Relaxed structures from a DFT study of randomly placed Al vacancies in LiAl (Fd-3m); 6.2 per 100 lattice sites, or 12% of the Al sites

They can include metastable forms, forms that only their symmetry keeps from distorting, and reference structures, such as a clean host or a free molecule. Many lattices were held, and may come from another functional. Learned potentials proposed many of the starting structures, and made any amorphous part.

A periodic cell (84 Al and 96 Li atoms), relaxed in PBEsol with the lattice free:
180
Lattice="9.4116 9.4211 -0.0179 -9.3969 9.4183 -6.2827 -6.2968 6.2793 12.6143" pbc="T T T"
Li -1.871 14.23 -5.055
Li -7.814 7.864 -4.769
Al -1.579 17.216 -4.78
Al -7.765 11.016 -4.709
Al -4.806 14.035 -4.668
Li -4.767 11.082 -4.538
Li -6.216 6.264 -3.201
Li -9.3 9.417 -3.177
Al -0.033 9.459 -3.175
Al -0.058 15.694 -3.248
Al -3.141 6.252 -3.11
Al -6.254 9.394 -3.133
Li -3.09 9.42 -3.135
Al -3.09 12.573 -3.145
Li -3.107 15.515 -3.097
Al -6.166 15.67 -3.089
Li 0.197 12.361 -3.025
Li -6.571 12.843 -2.747
Li -1.808 17.522 -1.869
Li 1.575 7.732 -1.673
Li -1.502 4.664 -1.554
Al -1.478 7.848 -1.564
Al -1.488 14.055 -1.59
Li 1.59 14.205 -1.63
Al -4.695 17.174 -1.613
Al 1.588 17.23 -1.636
Li -4.682 7.856 -1.541
Li -7.833 10.879 -1.49
Al -4.698 11.013 -1.523
Li -1.56 10.977 -1.487
Al -10.907 11.055 -1.503
Li -4.56 14.078 -1.453
Al 4.673 14.093 -1.515
Li 2.918 12.174 -0.451
Li -8.976 12.995 -0.38
Li -6.666 15.293 -0.293
Li -0.053 15.738 -0.118
Al -6.297 6.324 0.04
Li -3.089 6.259 -0.022
Al -3.083 9.418 0.029
Li 0.312 9.355 0.048
Al 3.231 9.41 -0.025
Al 9.341 9.395 -0.015
Li 6.228 9.511 0.012
Al 6.301 12.446 0.004
Al 0.019 12.593 0.024
Al -3.039 15.721 0.027
Al 0.005 18.72 0.007
Li -0.092 3.038 0.09
Al 0.017 6.3 0.058
Li -6.311 9.332 0.103
Al -6.263 12.551 0.065
Li -3.074 18.847 0.065
Li -2.995 12.595 0.176
Li 2.809 6.624 0.423
Li -5.088 17.458 1.152
Li 4.646 14.05 1.434
Li 1.549 4.597 1.541
Li 5.054 7.704 1.512
Al -7.863 11.012 1.526
Li -10.866 11.065 1.457
Al -10.893 14.02 1.52
Al 1.671 13.994 1.528
Al -4.718 14.148 1.523
Al -4.8 20.433 1.539
Al -1.526 4.765 1.636
Li -1.542 7.821 1.643
Al -4.655 7.856 1.559
Al -1.403 10.943 1.618
Li -4.704 10.985 1.629
Al 4.57 11.016 1.579
Li 1.621 11.099 1.603
Al -1.516 17.238 1.616
Al -7.917 17.269 1.63
Li -8.014 14.279 1.784
Li 7.539 10.679 1.891
Li -1.182 14.367 1.938
Li 1.303 16.908 1.892
Li 2.87 9.035 2.732
Al -0.06 3.053 3.113
Li -3.1 9.445 3.091
Li -9.374 9.52 3.134
Li -6.301 12.591 3.132
Al -6.218 15.75 3.113
Li -3.274 15.761 3.054
Al -3.171 18.809 3.054
Li -3.104 21.891 3.098
Li -3.192 3.215 3.153
Li -6.096 6.326 3.186
Al -3.209 6.29 3.194
Li 0.411 6.396 3.182
Al -6.27 9.365 3.17
Al -9.404 12.502 3.193
Al -3.07 12.554 3.153
Al 3.166 12.569 3.237
Li -6.273 18.821 3.187
Al 0.089 9.427 3.259
Li -10.171 16.236 3.258
Li 0.183 12.211 3.588
Li -1.345 17.042 4.435
Li 4.754 10.624 4.544
Li 1.366 14.423 4.47
Al -1.49 7.845 4.635
Li -11.033 14.076 4.632
Li -7.859 17.217 4.637
Li -1.561 4.748 4.678
Li -4.696 14.131 4.72
Al -1.564 14.129 4.701
Al -14.028 14.213 4.722
Al -7.9 14.212 4.678
Al 1.587 17.242 4.714
Al -7.894 20.424 4.744
Li -4.681 20.374 4.689
Al -1.571 20.384 4.721
Li -7.777 10.966 4.774
Al -4.72 11.004 4.75
Al 4.666 14.145 4.773
Al -4.711 17.271 4.756
Li 1.871 8.134 5.036
Li -4.461 8.127 5.055
Li -1.926 10.765 5.062
Li -9.805 18.465 5.933
Li 2.979 12.518 6.058
Li 0.099 9.651 6.213
Li -12.356 15.896 6.221
Li -3.071 18.796 6.221
Li -3.093 6.217 6.311
Al 6.185 12.524 6.271
Al -12.564 12.569 6.283
Li -9.409 12.603 6.257
Al -9.461 15.696 6.293
Li -6.33 15.661 6.305
Al -3.054 15.711 6.274
Li -0.05 15.685 6.335
Al 0 18.754 6.28
Al -6.321 18.877 6.27
Li -6.188 21.957 6.265
Al -6.27 6.319 6.412
Al -0.148 6.422 6.393
Li -6.392 9.349 6.436
Al -6.213 12.564 6.356
Li -3.125 12.729 6.444
Al -0.069 12.663 6.374
Li -2.042 8.402 7.338
Li -4.345 10.582 7.624
Li -4.705 17.284 7.731
Li -10.963 11.006 7.787
Li 1.717 10.956 7.843
Al -7.892 17.315 7.834
Al -7.887 11.019 7.86
Al -1.59 11.015 7.861
Al -10.973 14.134 7.874
Li -7.864 14.081 7.883
Al 1.555 14.094 7.864
Al -1.599 17.273 7.909
Al -4.7 20.367 7.872
Li -4.576 4.816 8.041
Al -4.674 14.24 7.979
Al -4.642 7.766 8.055
Li 1.338 17.064 8.109
Li -1.48 14.454 8.257
Al -6.282 9.392 9.403
Li -9.438 9.542 9.447
Al -0.028 9.535 9.383
Li -6.208 12.441 9.368
Li -0.034 12.501 9.384
Al -3.095 18.866 9.4
Al -3.116 12.489 9.458
Al 3.119 12.625 9.504
Li 3.033 15.588 9.521
Li -2.865 9.424 9.783
Li -3.564 16.116 9.843
Li -1.247 16.967 10.661
Li -4.784 7.775 10.993
Al 1.544 17.267 10.983
Al -4.728 10.996 11.128
Al -1.687 14.15 11.078
Li 1.24 14.001 11.152
Li -1.385 11.427 11.471
Al -3.145 9.385 12.56

A periodic cell (84 Al and 96 Li atoms), relaxed in PBEsol with the lattice free:
180
Lattice="0.0347 -12.6137 6.3027 -12.5362 0.0221 -6.328 6.2447 -6.315 -12.5866" pbc="T T T"
Al -6.197 -6.331 -18.839
Li -4.627 -7.889 -17.272
Li -6.285 -12.468 -15.718
Al -6.313 -9.433 -15.713
Li -6.258 -6.322 -15.675
Al -3.145 -6.252 -15.696
Al -1.584 -11.037 -14.153
Al -4.669 -7.913 -14.203
Li -1.527 -7.868 -14.178
Al -4.74 -14.143 -14.122
Li -4.644 -10.995 -14.124
Li -7.882 -7.827 -14.111
Al 1.65 -7.786 -14.142
Al -7.95 -4.778 -14.027
Li -6.284 -16.219 -13.034
Li 3.606 -5.896 -12.824
Li -3.152 -6.314 -12.71
Al -3.243 -15.803 -12.605
Al -6.243 -12.552 -12.576
Li -6.193 -9.398 -12.558
Li 0.053 -9.434 -12.604
Al -6.149 -6.3 -12.599
Li -3.169 -12.661 -12.478
Al -3.128 -9.416 -12.544
Al -0.053 -6.229 -12.548
Li -1.857 -4.451 -11.294
Li -7.961 -10.976 -11.185
Al -7.803 -7.823 -11.057
Al -1.59 -7.829 -11.056
Li 1.67 -7.754 -11.113
Al -4.697 -17.383 -10.97
Al -1.498 -14.173 -11.048
Li -1.473 -11.126 -10.961
Al 1.516 -11.071 -10.988
Al -4.676 -10.999 -10.997
Li 4.69 -11.012 -11.002
Al 4.676 -7.847 -11.029
Li -7.737 -4.837 -10.999
Al -4.675 -4.729 -11.017
Li -5.117 -14.505 -10.84
Li -4.456 -7.63 -10.739
Li -0.013 -6.162 -9.653
Li -3.045 -15.756 -9.583
Al -0.049 -15.771 -9.455
Li -6.351 -12.451 -9.527
Al -6.308 -9.418 -9.486
Li 3.136 -9.438 -9.485
Al -0.019 -9.338 -9.511
Li -9.554 -6.276 -9.54
Li -9.481 -3.277 -9.538
Al -6.19 -3.182 -9.47
Al -3.136 -12.674 -9.439
Al 3.099 -12.556 -9.411
Li -3.079 -9.534 -9.429
Li -6.326 -6.314 -9.391
Al 3.134 -6.23 -9.436
Li 2.759 -15.41 -9.064
Li 0.219 -12.977 -9.059
Li -7.497 -14.504 -8.256
Li -1.724 -7.564 -8.153
Li -4.315 -5.108 -8.12
Li 4.895 -14.208 -7.963
Al 1.526 -7.827 -7.965
Li 1.555 -17.451 -7.884
Al -1.504 -17.319 -7.878
Al -4.722 -14.166 -7.926
Li -4.741 -11.021 -7.9
Al -1.448 -10.984 -7.87
Al -4.692 -7.908 -7.851
Li -7.947 -7.83 -7.919
Al -7.898 -4.762 -7.891
Al -10.99 -1.657 -7.916
Li -7.795 -1.589 -7.918
Li -4.62 -17 -7.821
Al -7.94 -11.004 -7.835
Al 4.608 -11.009 -7.767
Li 1.469 -10.841 -7.806
Al -1.486 -4.67 -7.76
Li 1.324 -4.972 -7.696
Li -10.965 -4.828 -7.744
Li -1.95 -14.512 -7.514
Li 2.795 -12.921 -6.659
Li 0.336 -15.485 -6.585
Li 0.324 -2.733 -6.542
Al -3.064 -9.425 -6.363
Al -6.243 -6.273 -6.354
Li -6.183 -3.252 -6.402
Al -3.168 -3.172 -6.363
Al 3.234 -15.733 -6.327
Al -6.269 -12.671 -6.34
Al -0.015 -12.634 -6.318
Li -3.093 -12.443 -6.318
Li -6.345 -9.492 -6.306
Al -9.364 -3.141 -6.305
Li -6.389 -15.734 -6.209
Al -9.421 -9.333 -6.215
Al 2.982 -9.282 -6.204
Li -9.473 -6.388 -6.173
Al 3.093 -3.288 -6.172
Li 2.858 -6.396 -6.052
Li -2.938 -6.511 -6.038
Li -0.109 -8.911 -5.943
Li -4.301 -14.521 -5.132
Al -10.857 -11.168 -4.888
Li -1.419 -4.603 -4.888
Al 1.682 -17.235 -4.78
Al 4.586 -14.113 -4.795
Li -7.929 -11.157 -4.823
Al 1.538 -11.083 -4.764
Li -4.687 -1.596 -4.781
Al -7.814 -1.538 -4.77
Al -7.937 -14.16 -4.72
Al -1.451 -14.138 -4.685
Li 1.581 -14.149 -4.677
Li -1.445 -11.061 -4.657
Al -4.622 -10.93 -4.73
Al -7.819 -7.866 -4.678
Li -4.791 -7.895 -4.739
Li -7.804 -4.759 -4.732
Al -10.957 -4.671 -4.708
Al -4.654 -4.728 -4.718
Li -1.419 -1.605 -4.683
Li -11.32 -8.22 -4.374
Li 4.938 -16.926 -4.287
Li -2.636 -8.981 -3.603
Li -0.051 -6.511 -3.406
Li -6.144 -12.689 -3.304
Li 3.001 -9.339 -3.281
Al -0.05 -15.827 -3.166
Al -3.15 -12.649 -3.23
Al -6.283 -9.472 -3.17
Al -9.452 -6.327 -3.156
Al -3.034 -6.26 -3.189
Al 0.16 -3.316 -3.175
Li -9.316 -3.144 -3.162
Al -6.236 -3.12 -3.151
Li -3.058 -3.124 -3.181
Li -3.09 -15.683 -3.081
Al 3.157 -12.575 -3.136
Al 0.109 -9.415 -3.12
Li -6.242 -6.299 -3.125
Al -9.429 -12.556 -3.034
Li -9.531 -9.653 -3.005
Li 0.283 -12.769 -2.859
Li 2.76 -15.549 -2.744
Li -4.568 -10.965 -1.697
Al -1.584 -10.984 -1.696
Al -4.573 -7.914 -1.67
Li -1.617 -14.122 -1.551
Al -7.751 -11.056 -1.57
Li -7.879 -7.91 -1.571
Al -1.457 -4.752 -1.585
Li -4.659 -4.691 -1.606
Li -1.451 -1.629 -1.585
Al -4.649 -14.129 -1.544
Li 1.683 -10.924 -1.505
Al 1.528 -7.869 -1.49
Li -1.535 -7.833 -1.482
Li 2.819 -13.153 -0.464
Li -9.481 -12.557 -0.149
Al -6.218 -6.315 -0.093
Al -6.163 -12.553 -0.001
Al -0.053 -12.481 0.031
Li -6.175 -9.477 -0.035
Al -3.075 -9.462 0.017
Li -0.044 -9.519 -0.004
Li -3.119 -6.23 -0.025
Al -3.097 -3.167 -0.005
Li -3.005 -12.522 0.118
Li 0.024 -3.146 0.06
Al 0.011 -6.376 0.156
Li -7.828 -11.081 1.487
Li -4.69 -7.832 1.494
Li 1.579 -14.059 1.733
Al -4.585 -10.984 1.674
Al -1.638 -7.856 1.666
Li -1.471 -10.698 1.913
Li -6.198 -12.623 3.083
Al -3.006 -12.626 3.125
Li 0.073 -12.262 3.533

A periodic cell (84 Al and 96 Li atoms), relaxed in PBEsol with the lattice free:
180
Lattice="9.3904 9.4755 0.0476 -6.2502 9.4178 -9.4596 -6.2002 6.3203 12.621" pbc="T T T"
Al -1.563 14.09 -7.865
Al 1.574 17.338 -7.869
Li -3.404 12.232 -6.679
Li -5.912 9.638 -6.458
Al -3.129 9.451 -6.288
Al 0.017 12.632 -6.275
Li 0.142 15.613 -6.312
Al 3.08 15.835 -6.288
Li -3.403 6.615 -6.031
Li -1.875 14.393 -5.095
Li 1.353 17.715 -5.09
Li -1.423 7.83 -4.751
Al -1.588 11.008 -4.759
Li 1.597 10.995 -4.83
Al -4.644 14.156 -4.762
Al -7.769 11.009 -4.689
Al 1.694 14.167 -4.69
Li 4.63 14.254 -4.662
Al -1.4 17.394 -4.712
Li -4.65 11.192 -4.623
Li -3.277 9.232 -3.431
Al -6.191 9.437 -3.256
Li 0.039 12.591 -3.287
Al 0.019 15.703 -3.274
Al 3.161 12.562 -3.151
Al -3.026 12.7 -3.159
Al -3.05 18.813 -3.184
Al -3.037 6.224 -3.078
Al 0.05 9.471 -3.14
Li -6.231 12.647 -3.131
Li 6.193 12.604 -3.127
Li -3.07 15.75 -3.115
Li 2.91 16.121 -3.059
Li -0.167 6.15 -3.043
Li 0.456 18.528 -2.754
Li 2.942 9.794 -2.75
Li 1.826 7.496 -1.884
Al -4.671 10.98 -1.661
Al 4.719 7.817 -1.628
Li -4.562 7.883 -1.565
Al -1.56 7.942 -1.606
Li -1.496 11.122 -1.566
Li -7.774 11.15 -1.58
Al -7.744 14.244 -1.602
Li -4.654 14.223 -1.592
Al -1.415 14.185 -1.582
Al 4.598 14.293 -1.648
Li -1.56 17.297 -1.581
Al -1.481 20.484 -1.608
Al 1.505 4.626 -1.52
Al 7.841 10.994 -1.53
Al -4.594 17.312 -1.501
Li 1.615 13.826 -1.281
Li -1.799 4.287 -1.157
Li 4.677 11.446 -1.012
Li -6.512 9.149 -0.37
Li 0.287 9.415 -0.272
Li 0.44 16.056 -0.326
Li 3.204 6.238 -0.056
Li -3.08 6.326 0.049
Al 0.005 6.282 -0.028
Al 3.195 9.195 0.005
Al -3.036 9.539 0.002
Li -3.14 12.598 -0.036
Al -6.21 12.653 -0.012
Al -2.974 15.664 0.031
Li -6.209 15.761 0.037
Al 0.09 18.919 -0.002
Al 6.176 6.307 0.056
Li 6.079 9.358 0.117
Al 9.31 9.522 0.097
Li -9.343 12.625 0.058
Al 3.257 15.767 0.06
Al -6.199 18.874 0.067
Li -2.994 18.925 0.061
Al -3.012 22.047 0.052
Li 0.394 2.823 0.447
Li 1.69 11.467 0.99
Li -0.982 13.878 1.142
Li 4.853 13.708 1.201
Al -1.35 11.042 1.447
Al 1.636 7.841 1.542
Al -4.685 7.988 1.511
Al -7.74 10.98 1.514
Li -4.717 10.997 1.519
Al -1.406 17.322 1.545
Al -4.642 20.538 1.548
Al -1.515 4.684 1.589
Li -1.404 8.009 1.584
Al -4.633 14.172 1.579
Al 1.774 14.219 1.596
Al -10.924 14.277 1.577
Al -7.78 17.267 1.636
Li -4.556 17.285 1.569
Li -1.46 20.451 1.634
Li 7.563 11.044 1.743
Li -7.838 14.29 1.657
Li 1.678 17.344 1.729
Li 1.781 4.999 1.808
Li 4.464 7.492 1.958
Li 3.444 9.867 2.789
Al -2.918 12.599 3.006
Li -6.198 18.95 3.027
Al -3.104 6.312 3.082
Li -3.075 9.515 3.055
Li 0.265 9.554 3.1
Al -9.311 12.596 3.1
Li -6.263 12.618 3.147
Li -2.917 15.663 3.067
Al 0.089 15.697 3.102
Li -3.062 22.036 3.123
Al -0.025 3.222 3.202
Li -0.042 6.356 3.176
Al -6.225 9.491 3.211
Li 0.208 12.57 3.175
Al 3.297 12.665 3.221
Al -6.159 15.727 3.169
Li 3.338 15.761 3.156
Al -3.006 18.879 3.175
Li 0.07 18.94 3.246
Li 6.26 12.79 3.38
Li -9.688 16.154 3.496
Li 2.033 7.706 4.309
Li -10.918 14.1 4.601
Li -4.604 7.924 4.737
Al -1.551 7.965 4.697
Li -1.445 10.939 4.654
Al -4.584 11.074 4.664
Li -4.561 14.145 4.656
Al -1.413 14.173 4.739
Li 1.661 14.255 4.721
Al -4.584 17.317 4.712
Li -7.61 17.366 4.67
Li -4.603 20.43 4.657
Li -1.519 4.862 4.814
Li -7.819 11.125 4.834
Al 1.818 11.133 4.801
Al -7.843 14.213 4.753
Li -1.399 17.185 4.813
Al 1.593 17.308 4.821
Al -1.497 20.587 4.794
Li 4.913 10.956 4.883
Al 4.707 14.274 4.89
Al 0.137 6.43 6.22
Li 0.228 9.419 6.162
Li -3.014 12.592 6.219
Al -3.056 3.231 6.299
Li -3.099 6.432 6.337
Li -6.122 9.558 6.337
Al -6.099 12.596 6.316
Al 0.073 12.565 6.289
Li -6.2 15.746 6.264
Al -3.038 15.661 6.334
Li -3.02 18.917 6.272
Al 0.001 18.94 6.34
Al -3.102 9.511 6.363
Al 3.165 15.824 6.396
Li 2.923 12.95 6.663
Li 0.244 15.406 6.753
Li -1.417 7.937 7.828
Al -7.833 11.088 7.792
Al -4.739 7.888 7.944
Li 1.667 10.929 7.887
Al -1.405 11.014 7.852
Al -4.666 14.212 7.93
Al -1.549 17.285 7.9
Li 1.591 17.459 7.933
Li 4.835 14.275 7.956
Li -4.291 11.379 8.247
Li -1.917 13.926 8.268
Li 0.437 12.999 9.094
Li 2.8 15.449 9.208
Al -3.045 6.374 9.441
Al -6.274 9.573 9.444
Li -3.032 9.382 9.456
Al -0.06 15.884 9.633
Li -1.636 11.349 10.653
Li -4.801 7.844 10.892
Li 1.567 14.218 11.171
Al -3.019 9.553 12.543
